Relaxed structures: Fm-3m BaS(100) on P213 FeSi(100)

1 cell of BaS(100) on 1 of FeSi(100), with [01-1] along [010]; the film is strained by −2.6% and −2.6% in the plane and +1.2% along its normal. The learned potential PET-MAD placed the film on the substrate, for up to three pairs of terminations. DFT then relaxed up to 6 Å on each side of the interface, with the rest of the substrate held and the rest of the film rigid, and the same atoms of each slab alone.

The interface (6 Ba, 22 Fe, 6 S and 22 Si atoms), relaxed in r2SCAN+rVV10:
56
Lattice="4.3987 0 0 0 4.3987 0 0 0 56" pbc="T T F"
Si 3.885 1.784 7.38
Fe 1.69 2.608 7.414
Si 1.798 0.404 8.046
Fe 3.938 3.939 8.256
Fe 0.479 1.694 9.487
Si 2.604 2.604 9.524
Si 0.401 3.992 10.35
Fe 2.691 0.493 10.442
Fe 1.706 2.692 11.64
Si 3.991 1.797 11.738
Si 1.798 0.401 12.533
Fe 3.902 3.902 12.628
Fe 0.497 1.703 13.835
Si 2.601 2.601 13.93
Si 0.401 3.997 14.732
Fe 2.696 0.497 14.828
Fe 1.703 2.696 16.034
Si 3.997 1.798 16.129
Si 1.798 0.401 16.932
Fe 3.902 3.902 17.027
Fe 0.497 1.703 18.233
Si 2.601 2.601 18.328
Si 0.401 3.997 19.131
Fe 2.696 0.497 19.226
Fe 1.703 2.696 20.433
Si 3.997 1.798 20.528
Si 1.798 0.401 21.33
Fe 3.902 3.902 21.426
Fe 0.497 1.703 22.632
Si 2.601 2.601 22.727
Si 0.401 3.997 23.53
Fe 2.696 0.497 23.625
Fe 1.703 2.696 24.831
Si 3.997 1.798 24.926
Si 1.794 0.399 25.735
Fe 3.907 3.903 25.814
Fe 0.492 1.702 27.026
Si 2.601 2.613 27.118
Fe 2.707 0.511 27.975
Si 0.388 3.985 27.955
Fe 1.702 2.627 29.197
Si 3.949 1.848 29.456
Si 1.685 0.383 29.969
Fe 3.858 4.06 30.344
Ba 1.706 2.127 32.592
S 3.91 4.259 32.627
S 1.725 2.079 35.812
Ba 3.924 4.281 35.796
Ba 1.726 2.071 39.015
S 3.925 4.27 39.015
S 1.726 2.071 42.246
Ba 3.925 4.27 42.246
Ba 1.73 2.076 45.481
S 3.929 4.277 45.49
S 1.73 2.073 48.643
Ba 3.929 4.271 48.665

The strained slab of Fm-3m BaS(100) alone (6 Ba and 6 S atoms), relaxed in r2SCAN+rVV10:
12
Lattice="4.3987 0 0 0 4.3987 0 0 0 30.24" pbc="T T F"
Ba 1.742 2.05 7.086
S 3.94 4.251 7.109
S 1.737 2.054 10.26
Ba 3.937 4.251 10.269
Ba 1.736 2.049 13.504
S 3.936 4.248 13.504
S 1.736 2.049 16.735
Ba 3.936 4.248 16.735
Ba 1.74 2.053 19.97
S 3.939 4.255 19.979
S 1.74 2.051 23.132
Ba 3.94 4.249 23.154
